Relaxed point defects in Ca7SnN6 (Ibam)

Each is one defect in a periodic cell, named by the atoms that it adds and removes. Nearby atoms may have rearranged, and its site needn't be the most stable one. Unless it was free, the lattice is the bulk crystal's, which may come from another functional.

V in place of one Sn atom (Ca42N36Sn5V, charge +1), loosely relaxed in r2SCAN:
84
Lattice="0 11.7651 0 0 0 -12.6687 -9.5078 5.8826 -6.3343" pbc="T T T"
Ca -8.734 9.105 -17.357
N -7.46 7.009 -16.769
N -8.221 13.167 -16.718
Ca -9.491 5.888 -15.83
V -6.339 5.888 -15.837
Sn -9.487 11.765 -15.835
Ca -6.342 11.767 -15.839
N -8.221 10.365 -14.953
N -4.459 13.167 -14.955
N -7.458 4.759 -14.912
N -5.216 7.008 -14.905
Ca -7.116 8.456 -14.257
Ca -3.945 9.108 -14.314
Ca -8.731 14.425 -14.316
Ca -2.384 2.585 -14.234
Ca -5.57 15.067 -14.247
N -3.924 4.067 -12.657
Ca -1.809 5.309 -12.689
Ca -8.107 5.368 -12.653
Ca -4.571 6.397 -12.652
N -8.756 7.698 -12.658
N -2.456 7.656 -12.738
N -5.574 9.946 -12.731
Ca -7.706 11.199 -12.711
Ca -4.974 12.326 -12.707
N -7.107 13.578 -12.73
N -0.715 1.775 -12.603
Ca -1.363 11.194 -12.648
Ca -7.124 8.517 -11.053
Ca -0.79 8.47 -11.104
Ca -3.946 9.146 -11.106
Ca -8.724 14.385 -11.105
Ca -2.386 2.617 -11.029
Ca -5.552 15.021 -11.05
N -1.265 4.567 -10.46
N -8.232 10.455 -10.464
N -4.45 13.076 -10.466
N -5.056 7.236 -10.424
N -1.87 10.385 -10.389
N -7.624 16.301 -10.426
Sn -6.34 5.885 -9.502
Ca -3.163 5.885 -9.505
Ca -6.34 11.765 -9.5
Sn -3.158 11.767 -9.501
N -1.872 1.383 -8.608
N -5.058 4.534 -8.578
N -7.62 7.235 -8.575
N -1.26 7.202 -8.546
N -4.452 10.455 -8.545
N -8.227 13.078 -8.541
Ca -5.555 8.514 -7.957
Ca -2.392 9.141 -7.976
Ca -7.129 15.026 -7.955
Ca -3.952 2.623 -7.897
Ca -0.786 3.297 -7.898
Ca -8.735 9.141 -7.898
Ca -4.569 5.372 -6.354
Ca -8.112 6.393 -6.35
N -0.716 9.989 -6.404
Ca -1.361 12.335 -6.357
N -2.456 4.106 -6.266
Ca -1.813 6.452 -6.315
N -3.923 7.702 -6.349
N -7.111 9.948 -6.273
Ca -4.976 11.198 -6.297
Ca -7.704 12.328 -6.299
N -5.569 13.578 -6.273
N -8.76 15.829 -6.347
Ca -5.564 8.459 -4.752
Ca -2.384 9.18 -4.769
Ca -7.113 15.07 -4.756
Ca -3.947 2.662 -4.688
Ca -0.781 3.259 -4.692
N -1.908 1.316 -4.123
N -5.221 4.762 -4.097
N -1.296 7.265 -4.063
N -4.46 10.368 -4.051
Ca -0.008 0.004 -3.166
Ca -3.185 5.884 -3.173
Sn -0.013 5.883 -3.166
Sn -3.193 11.766 -3.166
N -1.303 4.501 -2.28
N -1.907 10.449 -2.211
Ca -0.786 8.502 -1.642

Nb in place of one Sn atom (Ca42N36NbSn5, charge +1), loosely relaxed in r2SCAN:
84
Lattice="0 11.7651 0 0 0 -12.6687 -9.5078 5.8826 -6.3343" pbc="T T T"
Ca -8.753 9.122 -17.385
N -7.542 7.103 -16.821
N -8.22 13.136 -16.742
Nb -6.34 5.883 -15.836
Sn -9.498 11.766 -15.837
Ca -6.34 11.765 -15.839
N -5.138 7.103 -14.85
N -8.224 10.397 -14.929
N -4.457 13.137 -14.93
N -7.54 16.427 -14.85
Ca -2.393 2.597 -14.253
Ca -3.926 9.124 -14.287
Ca -8.755 14.408 -14.287
Ca -7.09 8.534 -14.206
Ca -5.596 14.993 -14.196
Ca -1.801 5.31 -12.68
N -8.75 7.702 -12.653
N -2.425 7.66 -12.71
N -5.571 9.961 -12.7
Ca -7.716 11.213 -12.683
Ca -1.37 11.193 -12.657
Ca -4.964 12.314 -12.679
N -7.109 13.564 -12.7
N -0.746 1.778 -12.631
N -3.928 4.064 -12.65
Ca -8.136 5.358 -12.63
Ca -4.544 6.407 -12.637
Ca -0.778 8.479 -11.088
Ca -3.943 9.146 -11.083
Ca -8.73 14.381 -11.083
Ca -2.404 2.618 -11.047
Ca -7.115 8.512 -11.04
Ca -5.56 15.026 -11.035
N -1.273 4.553 -10.447
N -5.052 7.236 -10.414
N -8.223 10.439 -10.443
N -1.88 10.4 -10.403
N -4.457 13.092 -10.445
N -7.63 16.297 -10.413
Sn -6.34 5.884 -9.503
Ca -3.159 5.884 -9.507
Sn -9.505 11.766 -9.502
Ca -6.34 11.765 -9.503
Sn -3.174 11.765 -9.502
Ca -0.045 11.763 -9.493
N -1.882 1.364 -8.596
N -5.053 4.531 -8.591
N -7.625 7.235 -8.587
N -1.271 7.215 -8.56
N -4.461 10.44 -8.566
N -8.219 13.093 -8.563
Ca -5.564 8.509 -7.97
Ca -2.412 9.139 -7.957
Ca -7.12 15.03 -7.967
Ca -3.946 2.621 -7.919
Ca -0.779 3.286 -7.916
Ca -8.739 9.141 -7.919
Ca -4.543 5.361 -6.374
Ca -8.137 6.407 -6.367
N -3.929 7.705 -6.355
N -0.748 9.989 -6.378
N -8.752 15.829 -6.353
N -2.424 4.106 -6.293
Ca -1.804 6.456 -6.324
N -7.111 9.964 -6.303
Ca -4.962 11.212 -6.324
Ca -7.717 12.317 -6.327
Ca -1.369 12.338 -6.346
N -5.568 13.563 -6.304
Ca -5.59 8.535 -4.803
Ca -2.392 9.17 -4.753
Ca -7.085 14.995 -4.805
Ca -3.925 2.646 -4.718
Ca -0.762 3.259 -4.712
N -5.14 4.666 -4.158
N -1.899 1.331 -4.109
N -1.288 7.248 -4.074
N -4.457 10.398 -4.075
Ca -3.126 5.885 -3.171
Sn -3.182 11.766 -3.165
Ca -0.013 11.768 -3.165
N -1.293 4.519 -2.267
N -1.9 10.434 -2.224
Ca -0.766 8.503 -1.622

Mo in place of one Sn atom (Ca42MoN36Sn5, charge +2), loosely relaxed in r2SCAN:
84
Lattice="0 11.7651 0 0 0 -12.6687 -9.5078 5.8826 -6.3343" pbc="T T T"
Ca -8.759 9.117 -17.367
N -7.473 7.023 -16.798
N -8.225 13.154 -16.728
Mo -6.339 5.881 -15.836
Sn -9.496 11.766 -15.837
Ca -6.34 11.766 -15.839
N -7.472 4.742 -14.869
N -5.208 7.023 -14.87
N -8.229 10.379 -14.942
N -4.452 13.155 -14.944
Ca -3.921 9.12 -14.305
Ca -8.76 14.411 -14.306
Ca -2.382 2.586 -14.233
Ca -7.095 8.543 -14.184
Ca -5.589 14.987 -14.18
N -3.932 4.069 -12.654
Ca -1.807 5.31 -12.692
N -8.748 7.697 -12.657
N -2.458 7.658 -12.749
N -5.574 9.944 -12.73
Ca -7.72 11.224 -12.694
Ca -4.961 12.305 -12.692
N -7.107 13.582 -12.733
N -0.715 1.775 -12.594
Ca -8.122 5.366 -12.613
Ca -4.558 6.4 -12.619
Ca -1.364 11.192 -12.644
Ca -0.789 8.467 -11.108
Ca -3.95 9.148 -11.102
Ca -8.726 14.38 -11.105
Ca -2.4 2.62 -11.031
Ca -7.126 8.512 -11.031
Ca -5.549 15.024 -11.028
N -1.266 4.567 -10.466
N -8.224 10.453 -10.461
N -4.455 13.077 -10.463
N -5.05 7.24 -10.408
N -1.874 10.385 -10.385
N -7.631 16.291 -10.409
Sn -6.341 5.884 -9.503
Ca -3.156 5.883 -9.507
Sn -9.506 11.765 -9.502
Ca -6.339 11.765 -9.503
Sn -3.172 11.765 -9.501
Ca -0.055 11.762 -9.493
N -1.874 1.379 -8.614
N -5.052 4.526 -8.595
N -7.627 7.238 -8.591
N -1.264 7.203 -8.542
N -4.46 10.453 -8.548
N -8.22 13.078 -8.546
Ca -5.553 8.508 -7.978
Ca -2.406 9.139 -7.974
Ca -7.132 15.029 -7.978
Ca -3.952 2.619 -7.898
Ca -0.79 3.299 -7.895
Ca -8.732 9.143 -7.9
Ca -4.557 5.369 -6.391
Ca -8.124 6.401 -6.382
N -3.93 7.699 -6.351
N -0.715 9.994 -6.417
Ca -1.366 12.339 -6.359
N -2.457 4.112 -6.255
Ca -1.806 6.457 -6.311
N -7.109 9.947 -6.272
Ca -4.959 11.223 -6.313
Ca -7.721 12.307 -6.315
N -5.571 13.581 -6.271
N -8.748 15.835 -6.349
Ca -5.585 8.542 -4.824
Ca -2.379 9.183 -4.773
Ca -7.091 14.988 -4.824
Ca -3.918 2.648 -4.699
Ca -0.767 3.259 -4.696
N -1.905 1.317 -4.128
N -5.206 4.744 -4.137
N -1.296 7.263 -4.054
N -4.452 10.379 -4.063
Ca -3.117 5.884 -3.17
Sn -3.184 11.766 -3.167
Ca -0.017 11.765 -3.165
N -1.3 4.505 -2.285
N -1.908 10.447 -2.204
Ca -0.77 8.505 -1.638

Mo in place of one Sn atom (Ca42MoN36Sn5), loosely relaxed in r2SCAN:
84
Lattice="0 11.7651 0 0 0 -12.6687 -9.5078 5.8826 -6.3343" pbc="T T T"
Ca -7.115 15.032 -17.405
Ca -8.755 9.121 -17.333
N -8.239 13.114 -16.755
N -7.591 7.162 -16.588
Mo -6.339 5.883 -15.817
Ca -6.341 11.769 -15.833
N -5.056 7.188 -15.11
N -7.62 16.346 -15.105
N -8.238 10.406 -14.911
N -4.441 13.13 -14.919
Ca -3.915 9.123 -14.334
Ca -8.763 14.407 -14.339
Ca -2.4 2.625 -14.233
Ca -7.102 8.496 -14.25
Ca -5.582 15.031 -14.244
Ca -8.077 5.358 -12.756
Ca -4.604 6.407 -12.758
Ca -1.813 5.323 -12.659
N -2.435 7.668 -12.74
N -5.576 9.951 -12.734
Ca -7.711 11.218 -12.686
Ca -1.358 11.198 -12.683
Ca -4.967 12.315 -12.687
N -7.1 13.583 -12.733
N -0.727 1.772 -12.599
N -3.913 4.071 -12.645
N -8.768 7.692 -12.648
Ca -7.118 8.497 -11.059
Ca -0.78 8.496 -11.096
Ca -3.94 9.119 -11.136
Ca -8.739 14.412 -11.135
Ca -5.558 15.034 -11.054
Ca -2.406 2.612 -11.034
N -5.061 7.213 -10.462
N -4.469 13.091 -10.451
N -7.617 16.321 -10.466
N -1.286 4.54 -10.43
N -8.206 10.437 -10.447
N -1.918 10.406 -10.432
Ca -9.492 5.885 -9.505
Sn -6.34 5.884 -9.504
Ca -3.189 5.879 -9.516
Sn -0.011 5.879 -9.498
Sn -9.486 11.767 -9.503
Ca -6.339 11.767 -9.501
Sn -3.193 11.764 -9.498
Ca -0.046 11.755 -9.512
N -1.912 1.351 -8.562
N -1.299 7.227 -8.593
N -4.479 10.44 -8.551
N -5.066 4.548 -8.545
N -7.614 7.219 -8.545
N -8.206 13.088 -8.547
Ca -2.417 9.149 -7.972
Ca -3.94 2.642 -7.872
Ca -0.768 3.256 -7.893
Ca -5.565 8.499 -7.938
Ca -8.743 9.122 -7.87
Ca -7.116 15.031 -7.938
Ca -1.811 6.448 -6.353
N -0.736 9.978 -6.405
N -8.755 15.85 -6.352
N -2.445 4.109 -6.263
Ca -4.595 5.351 -6.27
Ca -8.084 6.415 -6.264
N -3.924 7.681 -6.35
N -7.103 9.946 -6.265
Ca -4.967 11.223 -6.312
Ca -7.713 12.309 -6.312
Ca -1.361 12.32 -6.32
N -5.579 13.59 -6.265
Ca -2.395 9.15 -4.766
Ca -3.927 2.645 -4.66
Ca -0.764 3.273 -4.696
Ca -5.563 8.496 -4.735
N -1.878 1.346 -4.087
N -1.253 7.24 -4.106
N -4.441 10.42 -4.092
N -5.093 4.611 -3.933
Ca -3.126 5.893 -3.188
Sn -3.161 11.77 -3.167
N -1.262 4.531 -2.238
N -1.878 10.425 -2.25
Ca -0.756 8.5 -1.635

Pt in place of one Sn atom (Ca42N36PtSn5, atomic moments summing to 1.5 μB), relaxed in r2SCAN:
84
Lattice="0 11.7651 0 0 0 -12.6687 -9.5078 5.8826 -6.3343" pbc="T T T"
Ca -7.128 15.055 -17.357
Ca -8.733 9.173 -17.344
N -8.247 13.108 -16.769
N -7.639 7.327 -16.473
Pt -6.338 5.835 -15.835
Ca -6.34 11.771 -15.839
N -5.037 7.328 -15.201
N -7.68 16.238 -15.197
N -8.248 10.435 -14.894
N -4.431 13.109 -14.905
Ca -2.395 2.629 -14.26
Ca -7.131 8.452 -14.343
Ca -3.948 9.176 -14.328
Ca -8.757 14.369 -14.312
Ca -5.554 15.054 -14.316
Ca -4.57 6.455 -12.752
N -3.943 4.122 -12.682
Ca -8.105 5.302 -12.732
Ca -1.809 5.317 -12.653
N -8.737 7.625 -12.668
N -2.434 7.66 -12.712
N -5.563 9.962 -12.699
Ca -7.691 11.207 -12.689
Ca -1.363 11.2 -12.686
Ca -4.972 12.326 -12.681
N -7.104 13.583 -12.709
N -0.74 1.778 -12.629
Ca -7.107 8.504 -11.097
Ca -0.776 8.511 -11.082
Ca -3.938 9.129 -11.106
Ca -8.73 14.392 -11.097
Ca -5.567 15.038 -11.087
Ca -2.386 2.599 -11.034
N -5.072 7.202 -10.487
N -8.219 10.432 -10.455
N -7.614 16.327 -10.47
N -1.306 4.536 -10.41
N -1.918 10.416 -10.444
N -4.464 13.105 -10.446
Ca -0.001 0.016 -9.522
Ca -9.481 5.892 -9.501
Sn -6.341 5.888 -9.503
Ca -3.2 5.888 -9.504
Sn -0.023 5.886 -9.498
Sn -9.495 11.765 -9.503
Ca -6.34 11.764 -9.502
Sn -3.184 11.766 -9.503
N -1.911 1.353 -8.568
N -1.304 7.233 -8.585
N -4.463 10.434 -8.552
N -8.214 13.105 -8.561
N -5.07 4.563 -8.53
N -7.603 7.203 -8.513
Ca -2.403 9.157 -7.962
Ca -3.949 2.632 -7.907
Ca -0.772 3.258 -7.921
Ca -5.572 8.503 -7.907
Ca -8.742 9.125 -7.896
Ca -7.115 15.041 -7.92
N -0.732 9.968 -6.373
N -2.438 4.083 -6.297
Ca -4.57 5.302 -6.269
Ca -1.815 6.434 -6.339
N -3.94 7.625 -6.338
N -7.119 9.965 -6.302
Ca -4.987 11.204 -6.315
Ca -7.708 12.329 -6.325
Ca -1.356 12.318 -6.332
N -5.573 13.581 -6.294
N -8.738 15.888 -6.323
Ca -8.112 6.457 -6.249
Ca -2.401 9.138 -4.751
Ca -3.921 2.603 -4.691
Ca -0.769 3.274 -4.706
Ca -5.547 8.449 -4.662
N -1.866 1.348 -4.085
N -1.261 7.234 -4.104
N -4.433 10.435 -4.111
N -5.001 4.475 -3.812
Sn -3.15 11.767 -3.171
Ca -3.169 5.898 -3.144
N -1.867 10.417 -2.26
N -1.254 4.534 -2.226
Ca -0.784 8.484 -1.634

Pt in place of one Sn atom (Ca42N36PtSn5, charge +2), loosely relaxed in r2SCAN:
84
Lattice="0 11.7651 0 0 0 -12.6687 -9.5078 5.8826 -6.3343" pbc="T T T"
Ca -8.784 9.202 -17.29
Ca -7.268 15.151 -17.291
N -8.244 13.14 -16.72
Ca -6.347 11.778 -15.808
Pt -6.606 6.094 -15.62
N -5.234 7.407 -15.021
N -7.729 16.312 -15.025
N -8.274 10.389 -14.911
N -4.489 13.198 -14.93
Ca -3.936 9.236 -14.27
Ca -8.82 14.403 -14.274
Ca -2.47 2.64 -14.221
Ca -5.678 15.045 -14.221
Ca -7.075 8.644 -14.052
N -3.983 4.143 -12.717
Ca -8.159 5.348 -12.656
Ca -1.853 5.372 -12.725
Ca -4.626 6.489 -12.721
N -2.502 7.689 -12.721
N -5.606 10.048 -12.665
Ca -4.991 12.372 -12.665
N -7.137 13.618 -12.687
N -8.776 7.688 -12.588
Ca -1.319 11.236 -12.597
Ca -7.738 11.273 -12.633
N -0.59 1.783 -12.437
Ca -0.861 8.452 -11.066
Ca -4.018 9.182 -11.071
Ca -2.366 2.622 -10.987
Ca -7.189 8.521 -10.95
Ca -8.735 14.396 -11.049
Ca -5.557 15.076 -11.046
N -1.257 4.611 -10.542
N -5.121 7.24 -10.477
N -1.932 10.389 -10.38
N -8.248 10.495 -10.417
N -4.459 13.137 -10.425
N -7.661 16.316 -10.423
Ca -3.178 5.905 -9.677
Sn -6.364 5.887 -9.522
Sn -0.022 5.897 -9.481
Ca -6.369 11.808 -9.467
Sn -3.225 11.76 -9.49
Ca -0.171 11.672 -9.382
N -5.033 4.522 -8.686
N -1.921 1.359 -8.564
N -1.341 7.211 -8.585
N -4.527 10.424 -8.59
N -7.626 7.208 -8.513
N -8.264 13.093 -8.462
Ca -3.985 2.576 -7.99
Ca -5.61 8.524 -7.895
Ca -2.468 9.127 -7.949
Ca -7.115 15.01 -7.896
Ca -0.784 3.262 -7.826
Ca -8.781 9.088 -7.784
Ca -4.401 5.423 -6.605
N -0.774 10.003 -6.389
N -5.542 13.473 -6.377
N -2.393 4.142 -6.272
Ca -7.979 6.356 -6.306
Ca -1.747 6.49 -6.297
N -3.88 7.762 -6.322
Ca -4.951 11.153 -6.306
Ca -7.672 12.314 -6.259
Ca -1.394 12.35 -6.29
N -8.75 15.885 -6.31
N -7.094 9.829 -6.171
Ca -3.94 2.572 -4.809
Ca -5.455 8.477 -4.666
Ca -2.366 9.207 -4.739
Ca -0.802 3.314 -4.63
N -5.921 5.491 -4.636
N -5.016 4.596 -4.45
N -1.908 1.361 -4.078
N -1.309 7.271 -4.017
N -4.428 10.433 -4.046
Ca -3.181 5.947 -3.194
Ca -0.012 0.016 -3.143
Sn -0.026 5.897 -3.101
Sn -3.185 11.812 -3.127
N -1.344 4.511 -2.267
N -1.894 10.518 -2.15
Ca -0.792 8.545 -1.595

Pt in place of one Sn atom (Ca42N36PtSn5, charge +4), loosely relaxed in r2SCAN:
84
Lattice="0 11.7651 0 0 0 -12.6687 -9.5078 5.8826 -6.3343" pbc="T T T"
Ca -8.846 9.225 -17.357
N -8.251 13.093 -16.782
N -7.557 7.508 -16.256
Pt -6.174 5.594 -16.055
Ca -6.348 11.741 -15.783
N -6.395 7.473 -15.699
N -7.549 16.366 -15.076
N -4.406 13.084 -14.893
N -8.343 10.502 -14.775
Ca -3.922 9.221 -14.341
Ca -8.752 14.398 -14.327
Ca -2.364 2.585 -14.21
Ca -5.544 14.974 -14.239
Ca -7.288 8.717 -13.949
N -2.606 7.627 -12.902
N -5.559 9.945 -12.758
N -3.925 4.091 -12.688
Ca -8.074 5.308 -12.667
Ca -1.831 5.321 -12.683
Ca -1.317 11.211 -12.686
Ca -4.94 12.297 -12.666
N -7.067 13.636 -12.722
Ca -7.711 11.341 -12.599
N -0.63 1.779 -12.494
Ca -4.613 6.375 -12.549
N -8.726 7.604 -12.486
Ca -3.942 9.133 -11.151
Ca -0.778 8.486 -11.142
Ca -8.713 14.396 -11.112
Ca -5.56 14.998 -11.069
Ca -2.411 2.616 -11.002
Ca -7.109 8.47 -10.923
N -1.326 4.59 -10.425
N -5.014 7.216 -10.384
N -8.15 10.445 -10.424
N -1.895 10.38 -10.44
N -4.454 13.083 -10.432
N -7.585 16.284 -10.441
Ca -9.472 5.873 -9.59
Ca -0.069 11.75 -9.602
Sn -6.317 5.848 -9.487
Sn -0.04 5.922 -9.485
Sn -9.429 11.748 -9.48
Sn -3.166 11.749 -9.512
Ca -3.179 5.898 -9.425
Ca -6.304 11.774 -9.446
N -1.86 1.362 -8.623
N -7.607 7.21 -8.585
N -1.292 7.254 -8.56
N -5.052 4.515 -8.538
N -4.44 10.451 -8.521
N -8.208 13.078 -8.496
Ca -4.012 2.55 -7.956
Ca -5.498 8.464 -8.022
Ca -2.383 9.168 -7.979
Ca -7.157 15.041 -7.95
Ca -0.905 3.358 -7.916
Ca -8.702 9.114 -7.868
Ca -4.538 5.283 -6.35
Ca -8.045 6.428 -6.378
N -3.925 7.608 -6.373
N -0.669 9.954 -6.409
Ca -1.31 12.307 -6.379
Ca -1.776 6.471 -6.322
Ca -4.913 11.251 -6.313
Ca -7.684 12.261 -6.318
N -5.565 13.55 -6.292
N -8.717 15.894 -6.277
N -2.447 4.12 -6.19
N -7.095 9.894 -6.243
Ca -5.52 8.629 -4.963
Ca -3.832 2.51 -4.75
Ca -2.32 9.174 -4.756
Ca -7.097 14.912 -4.803
Ca -0.694 3.216 -4.688
N -1.872 1.276 -4.155
N -1.244 7.225 -4.052
N -4.411 10.363 -4.065
N -4.888 4.388 -3.857
Ca -2.926 5.741 -3.199
Sn -3.136 11.75 -3.169
N -1.214 4.479 -2.245
N -1.865 10.422 -2.226
Ca -0.8 8.455 -1.683

Pt in place of one Sn atom (Ca42N36PtSn5, charge -2), relaxed in r2SCAN:
84
Lattice="0 11.7651 0 0 0 -12.6687 -9.5078 5.8826 -6.3343" pbc="T T T"
Ca -8.722 9.195 -17.361
Ca -7.121 15.116 -17.285
N -8.234 13.058 -16.802
N -7.721 7.408 -16.436
Ca -9.432 5.887 -15.833
Pt -6.334 5.879 -15.828
Ca -6.336 11.765 -15.821
N -4.941 7.4 -15.215
N -7.729 16.122 -15.226
N -4.431 13.06 -14.851
N -8.235 10.465 -14.849
Ca -7.121 8.408 -14.368
Ca -5.556 15.109 -14.367
Ca -2.429 2.664 -14.283
Ca -3.948 9.196 -14.301
Ca -8.724 14.333 -14.298
Ca -8.106 5.295 -12.787
Ca -4.559 6.457 -12.797
N -0.758 1.788 -12.672
N -2.398 7.672 -12.652
Ca -7.685 11.186 -12.651
Ca -1.359 11.212 -12.702
N -3.922 4.129 -12.646
Ca -1.797 5.332 -12.624
N -8.744 7.623 -12.644
N -5.553 9.976 -12.629
Ca -4.982 12.336 -12.648
N -7.114 13.547 -12.631
Ca -2.383 2.594 -11.057
Ca -7.089 8.499 -11.097
Ca -3.913 9.111 -11.074
Ca -8.749 14.404 -11.072
Ca -5.578 15.029 -11.097
Ca -0.73 8.546 -11.041
N -5.073 7.179 -10.505
N -1.921 10.445 -10.48
N -7.601 16.343 -10.496
N -1.309 4.508 -10.372
N -8.216 10.399 -10.408
N -4.452 13.125 -10.41
Ca -9.468 5.882 -9.496
Sn -6.334 5.881 -9.497
Ca -3.203 5.882 -9.506
Sn -0.018 5.878 -9.493
Sn -9.496 11.762 -9.497
Ca -6.333 11.763 -9.487
Sn -3.174 11.761 -9.495
N -1.308 7.249 -8.618
N -4.452 10.4 -8.576
N -8.218 13.124 -8.575
N -1.92 1.311 -8.509
N -5.071 4.576 -8.495
N -7.594 7.184 -8.492
Ca -3.924 2.638 -7.919
Ca -0.735 3.216 -7.948
Ca -5.578 8.497 -7.887
Ca -8.755 9.115 -7.919
Ca -2.389 9.157 -7.938
Ca -7.092 15.031 -7.891
Ca -1.802 6.423 -6.366
N -7.117 9.978 -6.361
N -5.551 13.541 -6.356
N -2.407 4.082 -6.337
N -3.929 7.617 -6.34
N -0.76 9.961 -6.318
Ca -4.981 11.181 -6.333
Ca -7.688 12.339 -6.337
Ca -1.361 12.304 -6.295
N -8.74 15.903 -6.343
Ca -4.566 5.291 -6.207
Ca -8.106 6.464 -6.202
Ca -3.945 2.568 -4.69
Ca -0.771 3.276 -4.725
Ca -2.43 9.095 -4.708
Ca -5.541 8.402 -4.612
N -1.24 7.194 -4.152
N -4.437 10.466 -4.131
N -1.85 1.366 -4.043
N -4.944 4.352 -3.758
Ca -3.235 5.878 -3.159
Sn -3.141 11.765 -3.161
N -1.853 10.392 -2.282
N -1.244 4.566 -2.178
Ca -0.78 8.477 -1.605

Pt in place of one Sn atom (Ca42N36PtSn5, charge -1, atomic moments summing to 0.7 μB), loosely relaxed in r2SCAN:
84
Lattice="0 11.7651 0 0 0 -12.6687 -9.5078 5.8826 -6.3343" pbc="T T T"
Ca -8.727 9.185 -17.354
Ca -7.133 15.074 -17.316
N -8.249 13.067 -16.804
N -7.66 7.38 -16.467
Ca -9.455 5.878 -15.837
Pt -6.339 5.883 -15.836
Ca -6.34 11.762 -15.841
N -5.008 7.386 -15.205
N -7.671 16.144 -15.207
N -8.252 10.461 -14.867
N -4.429 13.071 -14.871
Ca -7.125 8.462 -14.353
Ca -5.556 15.066 -14.352
Ca -2.418 2.644 -14.268
Ca -3.95 9.19 -14.317
Ca -8.737 14.346 -14.316
Ca -8.108 5.307 -12.771
Ca -4.574 6.463 -12.778
N -0.744 1.801 -12.651
N -3.94 4.133 -12.667
N -8.739 7.639 -12.667
N -2.424 7.682 -12.688
N -5.563 9.966 -12.668
Ca -7.69 11.207 -12.667
Ca -1.348 11.219 -12.695
Ca -4.984 12.328 -12.664
N -7.113 13.569 -12.671
Ca -1.823 5.335 -12.645
Ca -7.102 8.5 -11.094
Ca -0.752 8.528 -11.071
Ca -3.93 9.12 -11.086
Ca -8.747 14.405 -11.087
Ca -5.57 15.035 -11.094
Ca -2.385 2.595 -11.039
N -5.073 7.192 -10.491
N -1.91 10.431 -10.459
N -7.606 16.336 -10.492
N -1.311 4.522 -10.402
N -8.225 10.417 -10.437
N -4.457 13.112 -10.434
Ca -9.477 5.882 -9.502
Sn -6.34 5.882 -9.503
Ca -3.204 5.879 -9.506
Sn -0.03 5.882 -9.503
Sn -9.503 11.763 -9.502
Ca -6.339 11.761 -9.502
Sn -3.176 11.763 -9.503
N -1.312 7.239 -8.605
N -4.458 10.417 -8.569
N -8.22 13.113 -8.573
N -1.908 1.331 -8.547
N -5.076 4.571 -8.509
N -7.603 7.194 -8.511
Ca -2.388 9.161 -7.965
Ca -3.932 2.644 -7.917
Ca -0.76 3.241 -7.937
Ca -5.577 8.498 -7.909
Ca -8.75 9.118 -7.919
Ca -7.11 15.038 -7.91
Ca -1.825 6.434 -6.358
N -0.749 9.968 -6.352
N -2.426 4.085 -6.315
N -3.939 7.636 -6.339
N -7.12 9.967 -6.334
Ca -4.989 11.206 -6.338
Ca -7.695 12.331 -6.342
Ca -1.349 12.316 -6.313
N -5.563 13.569 -6.332
N -8.742 15.9 -6.339
Ca -4.573 5.307 -6.233
Ca -8.105 6.463 -6.228
Ca -3.946 2.585 -4.686
Ca -0.785 3.282 -4.705
Ca -2.412 9.122 -4.733
Ca -5.546 8.455 -4.646
N -1.859 1.358 -4.063
N -1.262 7.214 -4.124
N -4.428 10.465 -4.141
N -5.02 4.385 -3.797
Ca -3.224 5.884 -3.166
Sn -3.142 11.766 -3.168
N -1.862 10.407 -2.268
N -1.265 4.55 -2.213
Ca -0.785 8.481 -1.631

Pt in place of one Sn atom (Ca42N36PtSn5, charge +1, atomic moments summing to 2.3 μB), relaxed in r2SCAN:
84
Lattice="0 11.7651 0 0 0 -12.6687 -9.5078 5.8826 -6.3343" pbc="T T T"
Ca -7.129 15.053 -17.364
Ca -8.758 9.172 -17.344
N -8.247 13.118 -16.759
N -7.653 7.264 -16.466
Pt -6.34 5.881 -15.834
Ca -6.34 11.767 -15.839
N -5.026 7.263 -15.211
N -7.653 16.268 -15.208
N -8.25 10.414 -14.911
N -4.429 13.117 -14.914
Ca -7.134 8.477 -14.308
Ca -3.923 9.17 -14.327
Ca -8.764 14.366 -14.326
Ca -5.55 15.051 -14.31
Ca -2.391 2.617 -14.24
N -3.953 4.133 -12.686
Ca -8.107 5.311 -12.714
Ca -1.819 5.323 -12.67
Ca -4.575 6.46 -12.724
N -8.728 7.639 -12.682
N -2.453 7.672 -12.74
N -5.569 9.943 -12.729
Ca -7.697 11.213 -12.696
Ca -1.353 11.204 -12.67
Ca -4.979 12.323 -12.692
N -7.108 13.593 -12.735
N -0.721 1.788 -12.6
Ca -7.106 8.504 -11.087
Ca -0.779 8.501 -11.099
Ca -3.952 9.136 -11.109
Ca -8.722 14.388 -11.107
Ca -5.561 15.035 -11.082
Ca -2.397 2.603 -11.024
N -5.065 7.205 -10.471
N -8.215 10.439 -10.466
N -4.467 13.091 -10.461
N -7.616 16.322 -10.467
N -1.304 4.548 -10.432
N -1.916 10.401 -10.426
Ca -9.486 5.881 -9.501
Sn -6.34 5.884 -9.501
Ca -3.195 5.879 -9.504
Sn -0.02 5.883 -9.503
Sn -9.489 11.763 -9.503
Ca -6.339 11.76 -9.501
Sn -3.19 11.764 -9.502
Ca -0.04 11.762 -9.502
N -1.912 1.364 -8.582
N -1.301 7.217 -8.574
N -5.067 4.555 -8.534
N -7.612 7.207 -8.53
N -4.466 10.439 -8.542
N -8.21 13.091 -8.546
Ca -2.402 9.152 -7.977
Ca -3.956 2.626 -7.895
Ca -0.789 3.272 -7.908
Ca -5.571 8.501 -7.92
Ca -8.73 9.133 -7.892
Ca -7.121 15.039 -7.926
N -0.718 9.978 -6.407
N -2.453 4.097 -6.262
Ca -4.57 5.312 -6.289
Ca -1.819 6.444 -6.331
Ca -8.11 6.461 -6.278
N -3.95 7.641 -6.323
N -7.112 9.945 -6.273
Ca -4.981 11.211 -6.308
Ca -7.701 12.324 -6.313
Ca -1.353 12.326 -6.34
N -5.57 13.591 -6.269
N -8.728 15.896 -6.318
Ca -2.383 9.152 -4.76
Ca -3.915 2.599 -4.676
Ca -0.772 3.271 -4.69
Ca -5.545 8.474 -4.696
N -1.869 1.331 -4.097
N -1.256 7.246 -4.091
N -4.433 10.413 -4.093
N -5.026 4.503 -3.801
Ca -3.131 5.882 -3.171
Sn -3.152 11.763 -3.167
N -1.258 4.518 -2.246
N -1.869 10.427 -2.239
Ca -0.773 8.488 -1.643
